Relaxed structures from a DFT study of these cases:
- a Ga dangling bond (backed by two Sb and one O) with added H near the interface of Al2O3 on Ga-terminated GaSb(001)
- a Ga dangling bond (backed by two Sb and one O) near the interface of Al2O3 on Ga-terminated GaSb(001)

They can include metastable forms and reference structures, such as a clean host or a free molecule. Learned potentials proposed many of the starting structures, and made any amorphous part.

A periodic cell (Al62Ga48H3O104Sb40, net moment 1 μB), relaxed in r2SCAN:
257
Lattice="12.2634 0 0 0 12.2634 0 -0.6517 0.1208 28.6474" pbc="T T T"
Ga 0.876 2.98 0.033
O 9.058 8.462 0.034
Ga 5.918 2.752 0.347
Ga 2.753 6.537 0.33
Ga 0.248 8.487 0.358
Ga 7.203 9.097 0.405
Ga 8.469 6.579 0.481
H 7.187 7.492 1.11
Sb 10.752 1.727 1.335
Sb 4.206 1.355 1.749
Sb 4.594 7.926 1.659
Sb 7.464 4.417 1.797
Sb 1.387 10.52 1.765
Sb 7.986 11.096 1.778
Sb 1.652 4.677 1.89
Sb 10.676 7.327 1.901
Ga 12.042 12.242 3.055
Ga 9.261 3.007 3.164
Ga 5.861 6.117 3.184
Ga 9.165 9.16 3.244
Ga 5.989 12.133 3.16
Ga 3.036 9.163 3.341
Ga 3.033 3.013 3.435
Ga -0.046 5.963 3.479
Sb 7.534 1.52 4.639
Sb 7.543 7.588 4.735
Sb 1.356 1.433 4.788
Sb 10.705 10.667 4.771
Sb 10.619 4.472 4.928
Sb 4.547 4.59 4.895
Sb 1.502 7.622 4.863
Sb 4.526 10.703 4.873
Ga 8.826 11.97 6.037
Ga 6.119 3.024 6.316
Ga 9.071 6.116 6.333
Ga -0.038 9.179 6.342
Ga 2.974 12.248 6.344
Ga -0.015 3.028 6.397
Ga 2.997 6.097 6.407
Ga 6.043 9.092 6.353
H 9.762 0.761 7.149
Sb 4.535 1.53 7.83
Sb 10.68 7.641 7.823
Sb 7.587 4.546 7.896
Sb 1.462 10.688 7.901
Sb 7.546 10.654 7.918
Sb 1.477 4.585 7.953
Sb 4.503 7.595 7.964
Sb 10.829 1.701 8.218
Ga 3.044 3.027 9.418
Ga -0.089 6.151 9.425
Ga 9.204 9.172 9.367
Ga 6.044 12.292 9.387
Ga 6.019 6.003 9.455
Ga 2.92 9.12 9.465
Ga -0.008 12.154 9.538
Ga 9.036 3.134 9.594
Sb 7.673 7.57 10.793
Sb 4.469 10.742 10.842
Sb 1.501 1.537 10.965
Sb 10.669 4.662 11.009
Sb 10.66 10.673 11.036
Sb 7.495 1.539 11.067
Sb 4.514 4.473 11.077
Sb 1.382 7.614 11.094
Ga 6.105 9.155 12.109
Ga -0.021 3.122 12.465
Ga 9.085 6.147 12.523
Ga 3.008 12.245 12.472
Ga 9.134 12.295 12.479
Ga 2.929 5.996 12.564
Ga -0.131 9.176 12.694
Ga 5.967 2.969 12.791
Sb 4.72 7.596 13.66
Sb 7.461 10.678 13.722
Sb 10.68 1.619 13.959
Sb 7.642 4.639 14.147
Sb 1.476 10.812 14.094
Sb 1.423 4.487 14.224
Sb 10.429 7.698 14.228
Sb 4.309 1.368 14.281
Ga 3.428 9.313 15.09
Ga 5.717 11.671 15.418
Ga 0.075 0.347 15.531
Ga 8.47 9.071 15.509
Ga 9.485 3.35 15.587
Ga 11.849 5.919 15.554
Ga 6.289 6.461 15.568
Ga 2.434 2.521 15.889
O 2.381 7.906 16.017
O 4.832 10.109 16.11
O 5.98 2.932 16.323
O 10.766 4.593 16.344
O 4.428 5.626 16.31
O 6.947 8.187 16.258
O -0.35 9.459 16.378
O 6.987 0.083 16.631
O 1.159 1.373 16.608
Al 0.873 8.357 16.841
O 9.036 10.281 16.918
O 8.765 2.335 16.971
H 3.177 3.197 17.046
Al 3.394 6.82 17.022
Al 7.063 1.81 17.093
Al 5.407 4.344 17.11
O 11.321 12.181 17.083
O 0.32 6.716 17.191
Al 10.79 10.507 17.169
O 6.708 5.55 17.31
Al 5.783 8.991 17.407
O 4.243 8.18 17.84
O 11.26 2.474 17.871
Al 11.473 4.173 17.916
Al 7.852 11.236 17.939
O 6.206 10.53 18.256
Al 0.104 1.017 18.366
O 1.573 8.953 18.38
Al 9.729 1.726 18.479
O 0.922 4.296 18.48
O 9.076 6.944 18.501
O 4.591 3.873 18.649
O 2.719 6.216 18.575
Al 7.461 6.444 18.609
O 8.534 0.36 18.746
O 6.425 1.862 18.745
O 1.117 11.746 18.82
O 4.06 0.491 18.889
Al 0.774 6.079 18.869
O 6.539 7.958 18.89
O 11.118 10.144 18.876
O 11.201 5.454 19.091
Al 3.182 8.742 19.122
Al 4.76 2.13 19.175
Al 0.583 10.165 19.201
O 1.522 1.764 19.403
Al 5.138 11.329 19.471
Al 3.678 5.061 19.567
O 3.561 10.389 19.645
Al 2.465 0.24 19.685
O 8.827 2.716 19.679
O 8.321 10.111 19.657
O 10.996 1.062 19.761
Al 10.168 6.663 19.77
Al 1.15 3.36 19.965
Al 7.606 1.308 20.099
O 7.407 5.434 20.112
Al 9.959 9.915 20.142
Al 7.009 9.026 20.178
O 0.736 7.006 20.336
O 6.114 0.178 20.646
O 2.588 4.193 20.638
O 10.154 8.261 20.607
O 4.74 5.958 20.67
O 4.176 2.203 20.849
O 5.732 10.059 20.777
Al 8.044 3.897 20.945
O 3.253 8.275 20.892
O 0.797 9.747 20.856
O 6.877 2.611 21.243
O -0.08 3.564 21.193
Al 10.293 1.823 21.256
O 8.834 0.718 21.449
O 2.651 11.808 21.393
Al 6.447 6.149 21.534
O 10.356 6.085 21.566
Al 3.365 10.117 21.577
O 7.141 7.904 21.66
Al 1.301 7.998 21.66
O 10.491 10.627 21.729
O 9.552 3.466 21.846
Al 3.818 6.875 21.884
Al 5.508 1.87 21.958
Al 10.923 4.506 21.979
Al 3.036 3.133 22.053
Al 6.164 11.298 22.067
O 1.759 1.872 22.218
Al 10.5 7.704 22.225
Al -0.095 10.206 22.3
O 7.291 4.894 22.463
Al 9.186 11.635 22.469
O 7.761 10.535 22.565
O 11.357 1.594 22.715
O 2.276 6.652 22.687
O -0.233 8.408 22.709
Al 1.969 0.284 22.831
O 2.172 9.352 22.826
O 4.638 10.634 22.861
O 5.165 6.58 22.99
O 6.13 0.636 23.101
Al 0.434 2.864 23.07
Al 7.671 8.821 23.139
O 4.486 2.861 23.161
O 1.955 3.972 23.274
O 0.496 11.585 23.291
O 9.269 8.022 23.469
O 11.6 4.302 23.567
Al 7.779 4.423 24.045
O 9.856 12.145 23.975
O 3.271 0.482 24.074
Al 2.062 5.514 24.097
Al 11.579 0.489 24.174
Al 4.211 11.266 24.432
Al 1.911 9.122 24.534
Al 6.923 1.281 24.573
Al 3.973 2.056 24.63
O 8.037 2.72 24.567
O 9.147 5.34 24.615
Al 5.059 5.91 24.608
O 6.889 9.03 24.687
O 0.502 1.813 24.76
Al 9.469 7.012 24.968
O 6.418 4.919 25.126
O 3.555 5.145 25.057
Al 11.338 4.973 25.18
O 2.955 10.339 25.196
O 7.605 12.092 25.183
O 0.801 5.598 25.314
O 2.298 7.581 25.3
O 0.366 9.124 25.412
O 5.429 1.624 25.519
O 11.064 6.782 25.57
Al 9.384 12.016 25.738
O 5.119 7.243 25.752
Al 6.985 10.482 25.833
O 5.329 11.302 25.8
O 11.269 11.821 25.822
O 2.977 2.655 25.901
Al 0.502 7.294 26.037
Al 9.161 2.961 26.08
O 10.725 3.692 26.192
O 8.598 7.836 26.182
Al 1.271 2.324 26.283
Al 6.746 7.813 26.303
Al -0.172 10.44 26.506
O 8.732 10.532 26.495
Al 3.563 7.493 26.574
O 9.162 1.287 26.675
Al 3.15 4.365 26.743
Al 5.12 0.481 26.905
Al 6.522 4.663 26.938
Al 2.978 10.485 26.974
O 7.86 3.521 27.189
O 6.402 9.314 27.173
O 1.386 3.841 27.271
Al 9.263 9.088 27.284
O 1.301 10.939 27.315
O 4.902 3.995 27.437
O 6.929 6.327 27.434
O 3.089 6.04 27.494
O 3.452 8.935 27.486
O 10.982 9.449 27.524
O 3.579 12.093 27.524
O 0.835 1.448 27.796
O 0.675 7.45 27.872
O 6.162 1.289 28.09
Ga 8.037 1.744 28.231
Ga 1.839 12.362 28.641

A periodic cell (Al62Ga48H3O104Sb40, charge -1), relaxed in r2SCAN:
257
Lattice="12.2634 0 0 0 12.2634 0 -0.6517 0.1208 28.6474" pbc="T T T"
Ga 0.934 3.012 0.038
O 9.068 8.466 0.03
Ga 2.52 12.255 0.007
Ga 5.955 2.757 0.337
Ga 2.77 6.552 0.321
Ga 0.263 8.487 0.356
Ga 7.203 9.094 0.403
Ga 8.491 6.575 0.481
H 7.195 7.493 1.093
Sb 10.791 1.838 1.395
Sb 4.276 1.351 1.736
Sb 4.599 7.943 1.666
Sb 7.995 11.107 1.747
Sb 7.444 4.45 1.815
Sb 1.379 10.55 1.758
Sb 1.681 4.707 1.894
Sb 10.707 7.297 1.877
Ga 12.009 12.23 3.077
Ga 9.215 3.054 3.22
Ga 5.85 6.145 3.219
Ga 9.196 9.144 3.188
Ga 6.053 12.157 3.199
Ga 3.029 9.183 3.346
Ga 3.085 3.019 3.369
Ga -0.039 5.961 3.493
Sb 1.391 1.475 4.704
Sb 7.595 1.506 4.716
Sb 7.556 7.622 4.732
Sb 10.657 10.649 4.751
Sb 4.542 4.586 4.895
Sb 1.507 7.625 4.865
Sb 4.541 10.72 4.86
Sb 10.618 4.491 4.951
Ga 9.063 12.14 6.208
Ga 6.13 3.04 6.326
Ga -0.04 9.203 6.315
Ga 2.955 12.262 6.309
Ga -0.017 2.975 6.359
Ga 2.986 6.088 6.42
Ga 9.061 6.145 6.353
Ga 6.069 9.135 6.361
Sb 10.895 1.137 7.617
Sb 4.516 1.544 7.819
Sb 10.673 7.677 7.825
Sb 1.431 4.568 7.935
Sb 7.54 4.609 7.916
Sb 4.507 7.618 7.945
Sb 1.484 10.68 7.881
Sb 7.578 10.729 7.889
H 9.73 2.181 8.791
Ga 3.008 3.031 9.409
Ga -0.132 6.142 9.426
Ga 2.903 9.095 9.43
Ga 9.159 9.192 9.361
Ga 6.018 12.298 9.401
Ga 5.966 6.027 9.453
Ga -0.026 12.136 9.451
Ga 8.854 3.224 9.703
Sb 7.639 7.579 10.793
Sb 4.424 10.741 10.831
Sb 1.431 1.537 10.92
Sb 10.614 4.679 11.023
Sb 10.633 10.703 11.006
Sb 7.385 1.575 11.143
Sb 4.472 4.484 11.076
Sb 1.351 7.621 11.085
Ga 6.069 9.168 12.105
Ga -0.065 3.127 12.448
Ga 2.943 12.251 12.44
Ga 9.091 0.057 12.46
Ga 9.057 6.168 12.527
Ga 2.882 6.003 12.558
Ga -0.172 9.186 12.67
Ga 5.866 2.968 12.831
Sb 4.692 7.593 13.655
Sb 7.437 10.684 13.72
Sb 10.653 1.619 13.958
Sb 7.61 4.637 14.135
Sb 1.443 10.807 14.086
Sb 1.394 4.47 14.225
Sb 10.407 7.708 14.235
Sb 4.231 1.348 14.295
Ga 3.406 9.312 15.085
Ga 5.686 11.67 15.409
Ga 0.037 0.336 15.534
Ga 11.826 5.913 15.545
Ga 8.449 9.072 15.503
Ga 9.456 3.351 15.582
Ga 6.273 6.459 15.559
Ga 2.387 2.499 15.901
O 2.361 7.899 16.02
O 4.811 10.105 16.118
O 5.959 2.922 16.335
O 4.406 5.613 16.309
O 6.93 8.181 16.265
O 10.737 4.595 16.352
O -0.362 9.46 16.399
O 6.957 0.082 16.637
O 1.117 1.346 16.639
Al 0.854 8.347 16.843
O 9.013 10.277 16.93
O 8.751 2.326 16.975
Al 3.377 6.812 17.016
Al 7.047 1.807 17.097
H 3.127 3.178 17.062
Al 5.39 4.341 17.107
O 11.281 12.18 17.098
O 0.302 6.707 17.199
Al 10.767 10.502 17.179
O 6.688 5.547 17.319
Al 5.764 8.987 17.401
O 4.231 8.168 17.836
O 11.25 2.476 17.883
Al 11.458 4.174 17.916
Al 7.83 11.243 17.924
O 6.199 10.518 18.268
Al 0.1 1.011 18.356
O 1.56 8.938 18.385
Al 9.725 1.713 18.474
O 0.91 4.292 18.484
O 9.06 6.942 18.512
O 4.581 3.867 18.649
O 2.71 6.211 18.579
Al 7.444 6.439 18.612
O 8.525 0.349 18.751
O 6.421 1.858 18.756
O 1.107 11.733 18.823
O 4.057 0.488 18.893
Al 0.766 6.075 18.874
O 6.518 7.949 18.901
O 11.103 10.138 18.886
O 11.19 5.447 19.104
Al 3.172 8.731 19.117
Al 4.754 2.129 19.174
Al 0.57 10.153 19.2
O 1.521 1.751 19.409
Al 5.13 11.326 19.471
Al 3.672 5.057 19.567
O 3.556 10.381 19.63
Al 2.46 0.223 19.681
O 8.83 2.705 19.684
O 8.305 10.101 19.689
O 10.994 1.051 19.762
Al 10.154 6.654 19.776
Al 1.149 3.35 19.961
Al 7.606 1.3 20.101
O 7.409 5.425 20.119
Al 9.946 9.904 20.15
Al 6.988 9.021 20.183
O 0.741 6.996 20.346
O 2.586 4.182 20.637
O 10.162 8.252 20.611
O 6.117 0.166 20.651
O 4.742 5.941 20.674
O 5.702 10.05 20.792
O 4.186 2.201 20.855
Al 8.052 3.887 20.947
O 3.266 8.264 20.887
O 0.798 9.739 20.857
O -0.074 3.553 21.197
Al 10.299 1.815 21.254
O 6.885 2.604 21.252
O 2.678 11.796 21.392
O 8.837 0.711 21.455
Al 6.453 6.135 21.542
O 10.358 6.078 21.575
Al 3.408 10.104 21.572
O 7.135 7.897 21.665
Al 1.315 7.997 21.66
O 10.492 10.617 21.733
O 9.558 3.459 21.85
Al 3.828 6.865 21.886
Al 5.515 1.868 21.964
Al 10.93 4.498 21.981
Al 3.042 3.125 22.054
Al 6.171 11.296 22.075
O 1.769 1.86 22.225
Al 10.516 7.698 22.226
Al -0.092 10.202 22.298
O 7.306 4.884 22.474
Al 9.191 11.628 22.47
O 7.763 10.532 22.57
O 11.365 1.585 22.714
O 2.286 6.644 22.687
O -0.22 8.405 22.714
Al 1.99 0.271 22.828
O 2.201 9.343 22.82
O 4.657 10.632 22.879
O 5.175 6.561 22.994
O 6.146 0.637 23.108
Al 0.443 2.856 23.07
Al 7.679 8.816 23.136
O 4.494 2.856 23.166
O 1.962 3.966 23.274
O 0.512 11.578 23.286
O 9.281 8.024 23.465
O 11.607 4.29 23.568
O 9.871 12.134 23.973
O 3.287 0.478 24.076
Al 7.814 4.411 24.052
Al 2.076 5.509 24.098
Al 11.595 0.482 24.17
Al 4.229 11.267 24.445
Al 1.937 9.117 24.529
Al 6.941 1.278 24.582
Al 3.99 2.048 24.637
O 8.064 2.711 24.597
O 9.179 5.344 24.604
Al 5.085 5.889 24.613
O 6.903 9.022 24.685
O 0.511 1.81 24.763
Al 9.486 7.017 24.962
O 6.451 4.903 25.135
O 3.573 5.135 25.053
Al 11.335 4.972 25.176
O 2.972 10.338 25.198
O 7.627 12.091 25.191
O 0.807 5.598 25.304
O 2.32 7.573 25.292
O 0.391 9.124 25.406
O 5.448 1.619 25.529
O 11.079 6.787 25.569
Al 9.408 11.997 25.733
O 5.141 7.228 25.75
Al 7.003 10.47 25.833
O 5.355 11.3 25.804
O 11.291 11.811 25.814
O 2.994 2.648 25.902
Al 0.519 7.294 26.029
Al 9.174 2.938 26.128
O 10.729 3.692 26.197
O 8.614 7.83 26.18
Al 1.286 2.326 26.282
Al 6.766 7.799 26.308
Al -0.146 10.436 26.505
O 8.752 10.516 26.484
Al 3.584 7.488 26.568
O 9.205 1.254 26.701
Al 3.178 4.363 26.742
Al 5.16 0.475 26.921
Al 6.564 4.64 26.952
Al 2.997 10.487 26.977
O 7.887 3.484 27.245
O 6.415 9.303 27.166
O 1.411 3.852 27.256
Al 9.283 9.079 27.285
O 1.323 10.949 27.313
O 4.929 3.991 27.423
O 6.959 6.312 27.43
O 3.114 6.038 27.491
O 3.471 8.933 27.475
O 11 9.449 27.515
O 3.612 12.09 27.523
O 0.858 1.465 27.805
O 0.699 7.465 27.856
O 6.233 1.278 28.091
Ga 8.116 1.607 28.28

A periodic cell (Al62Ga48H3O104Sb40, net moment 1 μB), relaxed in r2SCAN:
257
Lattice="12.2634 0 0 0 12.2634 0 -0.6517 0.1208 28.6474" pbc="T T T"
O 9.09 8.484 0.031
Ga 5.935 2.774 0.347
Ga 2.762 6.547 0.322
Ga 0.25 8.495 0.358
Ga 7.242 9.118 0.382
Ga 8.483 6.601 0.481
H 7.15 7.528 1.037
Sb 10.747 1.835 1.389
Sb 4.213 1.375 1.736
Sb 4.556 7.968 1.665
Sb 7.423 4.482 1.805
Sb 1.345 10.562 1.762
Sb 7.953 11.116 1.77
Sb 1.604 4.702 1.861
Sb 10.665 7.376 1.922
Ga 11.901 12.174 3.1
Ga 9.188 3.075 3.204
Ga 5.793 6.157 3.203
Ga 5.977 12.139 3.181
Ga 9.178 9.251 3.304
Ga 2.994 3.031 3.393
Ga 2.98 9.187 3.354
Ga 12.174 5.975 3.493
Sb 7.505 1.546 4.624
Sb 1.297 1.447 4.701
Sb 7.524 7.612 4.703
Sb 10.591 4.49 4.947
Sb 4.455 4.632 4.88
Sb 1.442 7.649 4.863
Sb 4.49 10.714 4.871
Sb 10.514 10.825 4.926
Ga 6.058 3.052 6.274
Ga 9.02 6.135 6.343
Ga 6.021 9.091 6.336
Ga -0.128 9.247 6.294
Ga 2.894 12.254 6.317
Ga -0.1 2.951 6.404
Ga 2.916 6.117 6.432
Ga 8.468 0.553 6.873
Sb 4.499 1.515 7.792
H 7.53 1.485 7.793
Sb 10.67 7.642 7.806
Sb 1.422 4.539 7.922
Sb 7.561 4.524 7.873
Sb 4.486 7.585 7.948
Sb 7.54 10.595 7.903
Sb 1.429 10.665 7.884
Sb 10.665 1.47 7.982
Ga 3.006 2.999 9.4
Ga 6.006 5.985 9.443
Ga -0.124 6.115 9.41
Ga 9.184 9.142 9.378
Ga 5.999 12.219 9.361
Ga 9.104 3.046 9.476
Ga 2.903 9.107 9.454
Ga -0.069 12.174 9.467
Sb 7.644 7.552 10.795
Sb 1.448 1.514 10.932
Sb 4.412 10.732 10.857
Sb 7.48 1.531 10.98
Sb 4.489 4.453 11.048
Sb 10.621 4.628 10.972
Sb 10.647 10.672 11.009
Sb 1.358 7.594 11.061
Ga 6.075 9.152 12.106
Ga -0.049 3.119 12.436
Ga 9.098 12.296 12.44
Ga 2.911 5.983 12.546
Ga 9.066 6.119 12.508
Ga 2.949 12.239 12.466
Ga 5.961 2.938 12.747
Ga -0.155 9.164 12.67
Sb 4.703 7.579 13.65
Sb 7.453 10.667 13.708
Sb 10.661 1.608 13.933
Sb 7.626 4.612 14.13
Sb 1.448 10.79 14.092
Sb 1.405 4.468 14.203
Sb 10.416 7.675 14.209
Sb 4.295 1.351 14.254
Ga 3.42 9.302 15.086
Ga 5.712 11.661 15.405
Ga 0.055 0.34 15.519
Ga 11.842 5.905 15.547
Ga 8.467 9.058 15.496
Ga 9.481 3.336 15.577
Ga 6.281 6.445 15.557
Ga 2.429 2.507 15.871
O 2.378 7.891 16.015
O 4.827 10.099 16.105
O 6.943 8.171 16.248
O 5.98 2.916 16.32
O 10.759 4.581 16.343
O 4.432 5.613 16.306
O -0.353 9.44 16.379
O 6.98 0.072 16.628
O 1.153 1.357 16.592
Al 0.87 8.339 16.839
O 9.035 10.267 16.911
O 8.769 2.32 16.967
H 3.168 3.186 17.032
Al 3.395 6.807 17.016
Al 7.066 1.798 17.088
Al 5.411 4.331 17.104
O 11.314 12.171 17.081
O 0.32 6.698 17.19
Al 10.79 10.494 17.165
O 6.713 5.537 17.305
Al 5.783 8.979 17.397
O 4.246 8.167 17.832
O 11.27 2.463 17.866
Al 11.477 4.163 17.912
Al 7.854 11.228 17.926
O 6.214 10.513 18.256
Al 0.115 1.004 18.356
O 1.576 8.937 18.376
Al 9.741 1.709 18.469
O 0.927 4.284 18.48
O 9.08 6.935 18.501
O 4.597 3.861 18.643
O 2.726 6.204 18.573
Al 7.466 6.432 18.603
O 8.543 0.345 18.741
O 6.439 1.857 18.746
O 1.127 11.732 18.811
O 4.075 0.484 18.887
Al 0.782 6.067 18.87
O 6.54 7.944 18.887
O 11.122 10.135 18.873
O 11.206 5.44 19.095
Al 3.188 8.732 19.114
Al 4.774 2.123 19.173
Al 0.588 10.152 19.195
O 1.536 1.748 19.396
Al 5.148 11.321 19.465
Al 3.689 5.052 19.564
O 3.571 10.38 19.629
Al 2.478 0.221 19.675
O 8.85 2.701 19.678
O 8.325 10.098 19.664
O 11.011 1.048 19.753
Al 10.173 6.651 19.769
Al 1.165 3.344 19.959
Al 7.622 1.296 20.094
O 7.423 5.421 20.111
Al 9.965 9.903 20.139
Al 7.008 9.016 20.171
O 0.753 6.994 20.339
O 6.135 0.165 20.642
O 2.602 4.18 20.634
O 10.172 8.251 20.603
O 4.756 5.942 20.67
O 5.727 10.047 20.782
O 4.2 2.199 20.851
Al 8.067 3.886 20.941
O 3.275 8.264 20.885
O 0.814 9.738 20.851
Al 10.31 1.814 21.246
O 6.9 2.603 21.244
O -0.06 3.554 21.194
O 8.851 0.709 21.447
O 2.684 11.796 21.387
Al 6.466 6.135 21.534
O 10.372 6.077 21.568
Al 3.408 10.105 21.57
O 7.152 7.895 21.655
Al 1.325 7.994 21.656
O 10.507 10.616 21.725
O 9.571 3.458 21.846
Al 3.841 6.866 21.882
Al 5.53 1.871 21.96
Al 10.943 4.498 21.979
Al 3.056 3.126 22.051
Al 6.184 11.294 22.066
O 1.781 1.863 22.214
Al 10.526 7.697 22.22
Al -0.077 10.2 22.293
O 7.319 4.886 22.468
Al 9.206 11.626 22.463
O 7.778 10.53 22.563
O 11.377 1.584 22.705
O 2.299 6.645 22.685
O -0.21 8.404 22.708
Al 2 0.274 22.823
O 2.208 9.344 22.82
O 4.668 10.633 22.87
O 5.188 6.564 22.991
O 6.157 0.638 23.103
Al 0.454 2.856 23.061
Al 7.691 8.813 23.128
O 4.51 2.861 23.162
O 1.975 3.964 23.273
O 0.523 11.578 23.282
O 9.29 8.016 23.461
O 11.616 4.29 23.569
Al 7.819 4.416 24.047
O 9.881 12.136 23.969
O 3.3 0.483 24.07
Al 2.084 5.508 24.092
Al 11.606 0.483 24.161
Al 4.241 11.271 24.437
Al 1.946 9.125 24.531
Al 6.951 1.283 24.573
Al 4.004 2.052 24.632
O 8.075 2.718 24.594
O 9.185 5.337 24.619
Al 5.092 5.894 24.61
O 6.914 9.024 24.679
O 0.523 1.81 24.751
Al 9.497 7.014 24.962
O 6.457 4.904 25.134
O 3.58 5.14 25.054
Al 11.355 4.973 25.178
O 2.982 10.348 25.198
O 7.637 12.098 25.187
O 0.821 5.604 25.304
O 2.327 7.583 25.301
O 0.4 9.131 25.409
O 5.463 1.628 25.528
O 11.09 6.787 25.571
Al 9.418 12.007 25.73
O 5.149 7.229 25.752
Al 7.013 10.478 25.821
O 5.363 11.308 25.804
O 11.3 11.821 25.814
O 3.007 2.65 25.901
Al 0.528 7.3 26.031
Al 9.19 2.952 26.113
O 10.751 3.696 26.211
O 8.626 7.836 26.177
Al 1.297 2.326 26.265
Al 6.776 7.805 26.295
Al -0.135 10.445 26.503
O 8.76 10.526 26.482
Al 3.593 7.495 26.572
O 9.204 1.268 26.698
Al 3.181 4.369 26.735
Al 5.17 0.487 26.919
Al 6.567 4.647 26.949
Al 3.016 10.499 26.977
O 7.896 3.487 27.246
O 1.414 3.852 27.245
O 6.43 9.31 27.157
Al 9.294 9.088 27.273
O 1.336 10.955 27.318
O 4.933 3.995 27.426
O 6.976 6.317 27.425
O 3.113 6.043 27.494
O 3.488 8.943 27.476
O 11.008 9.458 27.512
O 3.622 12.106 27.529
O 0.834 1.469 27.783
O 0.691 7.468 27.869
O 6.232 1.302 28.103
Ga 8.108 1.668 28.254
Ga 1.846 0.121 28.641
Ga 0.247 3.135 28.637
